Relaxed structures: amorphous Si60Sr40 oxide

A learned potential made each cell by melting and quenching, and DFT then relaxed it at 0 K.

A cell of the glass, with its volume free (O62Si23Sr16), relaxed in r2SCAN+rVV10:
101
Lattice="11.3817 0 0 0 11.3817 0 0 0 11.3817" pbc="T T T"
O 10.296 0.047 0.096
O 1.787 4.181 0.076
Si 4.241 9.483 0.149
O 5.165 10.827 0.07
O 9.868 6.462 0.408
O 5.288 8.242 0.421
O 6.226 5.964 0.477
Sr 10.721 3.886 0.641
Si 4.768 6.729 0.661
Si 11.326 6.885 0.968
Si 6.437 4.424 1.065
O 1.01 1.016 1.229
O 3.091 9.72 1.181
Si 10.892 0.59 1.537
O 7.918 4.085 1.515
O 11.337 8.442 1.53
O 8.706 9.178 1.495
Sr 7.432 1.536 1.698
O 9.922 1.777 2.035
Sr 2.94 2.401 1.958
O 4.068 6.603 2.095
O 0.162 5.882 2.23
O 5.346 4.327 2.279
Si 10.062 9.167 2.301
O 10.662 10.702 2.606
O 5.227 1.24 2.793
Si 4.232 5.258 3.023
Sr 9.172 5.797 3.075
O 2.911 4.469 3.34
Sr 3.721 10.579 3.509
O 9.914 8.223 3.678
Sr 1.374 7.109 3.977
O 7.498 1.611 4.105
O 2.492 1.099 4.192
Si 5.856 1.396 4.303
O 4.73 5.894 4.409
Sr 9.87 0.975 4.491
O 7.339 5.973 4.464
O 9.907 4.231 4.828
O 3.219 8.624 4.859
O 0.545 2.645 5.008
O 5.496 0.015 5.133
O 5.345 2.686 5.18
Si 6.049 6.284 5.317
Si 9.927 8.681 5.319
O 9.276 10.147 5.256
Si 1.718 1.567 5.501
Si 11.32 4.075 5.584
O 1.025 5.272 5.563
Sr 7.589 3.722 5.651
O 5.675 7.848 5.713
Sr 3.437 4.367 5.839
O 0.002 8.195 5.763
O 0.824 0.306 6.117
Si 4.053 8.114 6.11
O 8.774 7.831 6.256
Sr 7.09 9.971 6.344
O 5.931 5.296 6.587
O 2.564 2.279 6.684
O 3.445 6.823 6.863
O 9.992 1.204 6.979
O 7.358 0.914 7.233
O 11.114 3.825 7.227
Sr 4.879 1.44 7.251
O 4.311 9.253 7.283
Si 11.297 0.294 7.475
O 9.184 5.512 7.601
Sr 1.062 6.917 7.624
Si 8.766 7.08 7.729
O 10.597 10.211 7.669
Si 8.666 1.491 7.894
O 8.601 3.124 7.959
Si 9.87 4.163 8.242
O 10.112 7.685 8.487
O 7.439 7.313 8.59
O 3.486 0.002 8.686
Sr 5.015 5.942 8.658
Si 4.257 10.017 8.688
O 0.572 0.842 8.808
O 4.587 3.469 8.927
Si 10.665 9.166 8.904
O 5.919 10.287 8.992
Sr 1.795 2.939 9.079
O 2.171 5.415 9.125
O 9.05 0.943 9.37
O 0.731 9.05 9.485
O 10.439 4.074 9.705
O 5.942 1.413 9.811
O 9.388 9.658 9.858
O 3.756 9.128 9.979
Si 4.869 2.62 10.271
Si 6.163 11.282 10.271
Si 9.131 11.143 10.439
Sr 1.723 10.994 10.59
Si 2.149 5.564 10.73
O 3.568 2.014 10.949
O 3.76 6.115 10.955
Sr 8.049 7.807 11.039
O 7.605 11.122 11.033
O 5.897 3.386 11.332
O 1.184 6.76 11.286

A cell of the glass, with its volume free (O61Si23Sr15), relaxed in r2SCAN+rVV10:
99
Lattice="11.2222 0 0 0 11.2222 0 0 0 11.2222" pbc="T T T"
Si 7.265 7.313 0.22
Sr 10.262 5.961 0.27
O 3.116 10.174 0.336
O 9.528 3.02 0.395
O 1.623 6.225 0.409
Si 10.956 2.349 0.468
Sr 5.714 4.799 0.717
Si 3.441 0.475 0.826
O 7.568 8.842 0.774
O 5.056 0.491 0.853
O 7.867 6.052 1.046
Si 8.069 10.394 0.965
O 6.756 2.535 1.061
Si 2.63 5.166 1.146
Si 10.884 9.332 1.492
Sr 4.401 8.336 1.689
O 9.555 10.322 1.674
Si 6.193 1.218 1.774
O 3.851 5.946 1.795
O 10.57 7.837 1.853
O 7.274 0.032 2.136
O 0.16 2.246 2.061
O 2.722 0.593 2.242
O 2.025 4.134 2.234
Sr 8.458 3.997 2.468
O 10.736 4.831 2.525
O 0.72 10.034 2.533
Si 0.586 3.679 2.824
O 6.038 7.165 3.029
O 5.429 1.566 3.165
Si 2.096 10.648 3.213
O 3.163 9.554 3.647
Sr 10.068 0.316 3.792
O 6.311 4.025 3.82
Sr 10.807 6.886 4.043
Sr 4.371 5.744 4.141
O 8.42 6.11 4.111
Si 7.232 7.2 4.076
O 1.939 6.26 4.241
Si 5.547 2.694 4.306
O 7.767 8.748 4.274
O 1.401 0.353 4.357
O 9.348 2.578 4.396
O 0.675 3.291 4.39
O 4.032 3.217 4.693
O 10.037 9.507 5.345
Si 10.63 2.877 5.359
O 6.451 2.07 5.532
O 6.428 6.902 5.547
Si 8.454 9.503 5.546
O 7.874 11.032 5.673
Sr 7.878 4.279 5.85
Si 2.025 6.161 5.844
Si 1.419 0.716 5.949
O 11.159 1.449 6.061
Si 3.296 3.314 6.185
Sr 3.816 9.224 6.178
O 2.554 1.85 6.304
O 2.213 4.523 6.264
O 3.448 6.802 6.316
Si 6.637 0.67 6.423
O 10.194 3.972 6.42
O 5.281 11.047 6.427
O 0.667 6.71 6.52
O 1.762 10.596 6.733
O 8.032 8.634 6.899
Si 6.913 7.419 7.021
O 4.507 3.486 7.214
Sr 11.2 8.879 7.547
O 7.646 6.074 7.62
O 5.7 7.933 7.881
O 6.979 1.042 7.963
Sr 0.353 4.729 8.213
Sr 3.972 1.2 8.256
Sr 4.532 5.703 8.376
O 2.319 2.928 8.877
O 10.203 10.524 8.965
Sr 6.726 9.904 9.067
O 4.19 10.174 9.141
Si 7.932 5.624 9.217
O 2.385 5.747 9.161
O 9.287 4.796 9.324
O 1.592 10.617 9.469
O 0.18 7.094 9.583
O 6.651 4.727 9.652
Sr 7.958 2.303 9.945
Si 1.687 6.852 10.049
O 8.04 7.132 9.96
Si 2.895 9.769 9.971
O 2.643 8.179 10.061
Si 0.049 10.759 10.091
Si 2.345 3.027 10.437
O 7.869 11.178 10.824
O 11.135 0.935 10.936
O 2.955 1.591 10.995
O 0.834 3.373 10.995
O 3.303 4.149 11.216
O 5.689 7.221 11.184
O 0.132 9.559 11.204

A cell of the glass, with its volume free (O62Si23Sr16), relaxed in r2SCAN+rVV10:
101
Lattice="11.3518 0 0 0 11.3518 0 0 0 11.3518" pbc="T T T"
O 2.214 2.343 0.089
O 1.723 5.094 0.076
Si 0.415 6.149 0.07
O 6.816 6.125 0.172
Si 1.212 3.518 0.306
O 8.747 3.993 0.352
O 10.09 8.838 0.539
O 4.826 7.808 0.602
O 1.079 7.491 0.79
Si 10.252 3.72 1.071
O 10.615 5.522 1.096
O 10.019 1.862 1.333
Si 0.14 8.798 1.32
O 0.951 10.192 1.284
O 4.424 4.463 1.547
O 4.644 10.233 1.681
O 0.55 3.499 1.819
Sr 2.997 6.331 2.045
Si 5.137 8.754 2.004
Sr 7.086 4.744 2.108
Sr 1.542 1.087 2.231
O 3.834 1.882 2.28
O 6.759 8.786 2.428
Si 4.311 3.341 2.722
O 9.472 3.759 2.72
Si 9.47 2.102 2.847
O 11.207 8.195 2.863
O 4.394 7.927 3.175
Sr 5.764 0.673 3.259
O 8.159 1.388 3.34
O 5.732 3.321 3.512
O 8.16 6.687 3.466
Sr 10.657 5.776 3.595
Si 7.743 8.225 3.604
O 3.231 3.977 3.845
O 9.003 9.301 3.759
O 10.7 1.638 3.856
O 1.778 6.076 4.185
Si 10.497 8.761 4.23
O 1.73 1.528 4.733
O 0.578 3.824 4.663
Si 2.028 4.607 4.718
O 0.107 10.001 4.691
Si 0.301 2.254 5.049
O 7.021 8.352 5.143
O 4.394 1.406 5.164
O 10.305 7.589 5.311
O 2.726 10.611 5.296
O 6.637 10.978 5.323
Sr 4.034 7.941 5.547
Si 2.993 0.871 5.59
Sr 8.882 0.761 5.66
Si 1.351 9.82 5.77
Sr 5.074 3.713 5.889
O 1.78 8.34 6.11
Si 6.969 9.693 6.138
O 2.539 4.35 6.265
O 10.952 1.98 6.419
Sr 8.354 6.659 6.549
O 7.465 4.51 6.604
O 8.405 9.956 6.922
O 0.711 10.59 7.032
O 2.679 1.214 7.124
O 4.806 6.039 7.068
O 5.921 9.145 7.27
O 8.068 2.052 7.464
O 0.208 4.903 7.544
Si 1.739 4.561 7.7
Si 7.31 3.45 7.812
Sr 0.46 7.481 8.019
O 5.761 3.114 8.18
O 2.506 5.837 8.412
Si 4.045 6.4 8.416
O 9.338 8.089 8.42
O 3.949 8.042 8.488
Si 8.953 9.657 8.487
Sr 10.377 2.824 8.575
O 2.079 3.254 8.641
Si 0.559 10.709 8.629
Si 2.442 1.633 8.655
Si 5.322 8.919 8.795
O 10.269 10.647 8.801
O 1.01 0.884 9.093
Sr 6.336 0.826 9.172
O 8.05 4.059 9.207
O 1.315 9.586 9.437
O 3.699 1.267 9.541
O 6.278 7.863 9.637
O 7.922 10.145 9.591
O 4.974 10.225 9.57
O 4.602 5.963 9.934
O 11.112 6.458 10.037
O 8.712 1.734 10.172
Si 7.959 3.087 10.593
Sr 4.327 3.466 10.588
Sr 8.872 7.114 10.679
Si 5.645 6.908 10.835
O 11.103 3.463 10.905
Sr 3.089 10.555 10.984
O 6.491 2.734 11.119
Sr 9.528 11.165 11.292

A cell of the glass, with its volume free (O61Si23Sr15), relaxed in r2SCAN+rVV10:
99
Lattice="11.3158 0 0 0 11.3158 0 0 0 11.3158" pbc="T T T"
O 10.405 7.679 0.242
Sr 6.91 2.794 0.302
O 5.844 5.512 0.429
O 0.254 0.141 0.634
O 8.871 4.471 0.619
Sr 3.395 3.333 0.698
Si 1.698 0.806 0.799
O 3.094 0.028 1.081
Sr 1.224 6.102 1.328
O 8.083 7.724 1.619
Sr 9.395 0.078 1.698
Si 9.696 7.803 1.701
Si 9.34 3.699 1.933
Si 5.33 5.206 1.948
O 5.467 8.452 1.874
O 8.481 2.341 2.037
O 11.024 3.586 1.994
O 3.723 5.658 1.977
O 1.697 1.897 2.129
O 5.472 3.605 2.151
O 10.376 9.102 2.383
O 10.291 6.507 2.477
Si 6.69 7.734 2.57
O 1.605 8.025 2.674
Si 0.387 2.422 2.981
O 6.209 6.194 2.989
Si 0.545 9.079 3.263
O 10.574 1.428 3.417
O 9.066 4.454 3.417
O 1.022 10.557 3.523
Sr 3.241 0.139 3.604
O 8.469 10.869 3.796
Si 9.983 5.702 3.864
O 7.198 8.409 3.966
Sr 3.589 7.445 4.123
O 1.091 3.03 4.335
Sr 7.481 2.153 4.426
O 0.168 5.386 4.406
O 11.247 8.46 4.668
Si 7.821 9.737 4.687
O 5.137 1.582 4.911
O 9.258 6.663 4.946
O 4.171 9.655 5.001
Sr 10.567 0.074 5.357
Si 0.608 4.149 5.396
Si 10.056 7.96 5.579
O 6.677 10.411 5.565
O 8.962 9.144 5.757
O 4.284 5.606 5.984
O 2.832 1.241 6.106
Si 5.232 10.009 6.132
O 10.593 3.815 6.246
O 7.897 3.963 6.161
Si 4.454 1.411 6.324
O 2.263 7.214 6.297
O 8.549 1.09 6.407
O 1.831 4.519 6.376
O 1.162 10.421 6.512
Si 2.871 5.806 6.7
Sr 6.43 5.844 6.889
O 10.674 7.495 6.99
Si 1.759 0.449 7.114
Si 9.193 3.935 7.075
O 5.5 8.721 7.126
O 4.86 11.307 7.078
O 0.601 1.55 7.418
O 4.624 2.641 7.432
Si 8.312 1.451 7.921
O 9.245 5.389 7.903
Sr 2.072 8.837 8.116
Si 10.318 6.558 8.239
O 9.18 2.815 8.282
O 2.92 5.621 8.375
O 6.796 1.694 8.493
O 2.454 0.142 8.554
Sr 2.308 2.95 8.636
Si 5.682 2.886 8.697
O 6.395 4.304 8.809
Si 5.719 8.743 8.758
O 0.352 5.961 8.863
O 8.848 0.275 8.969
O 6.248 7.297 9.164
O 6.757 9.953 9.202
O 9.453 7.479 9.271
O 4.306 9.096 9.453
O 0.06 9.31 9.514
Sr 0.015 0.426 9.563
Si 1.835 5.879 9.604
O 4.811 2.536 10.039
Si 7.89 10.749 10.04
Sr 4.238 0.079 10.178
Si 10.156 8.63 10.226
Sr 7.732 5.844 10.321
O 2.105 7.198 10.448
O 1.894 4.588 10.557
O 8.996 9.696 10.701
O 1.963 1.725 10.785
O 7.34 0.364 11.206
Sr 4.4 7.455 11.277
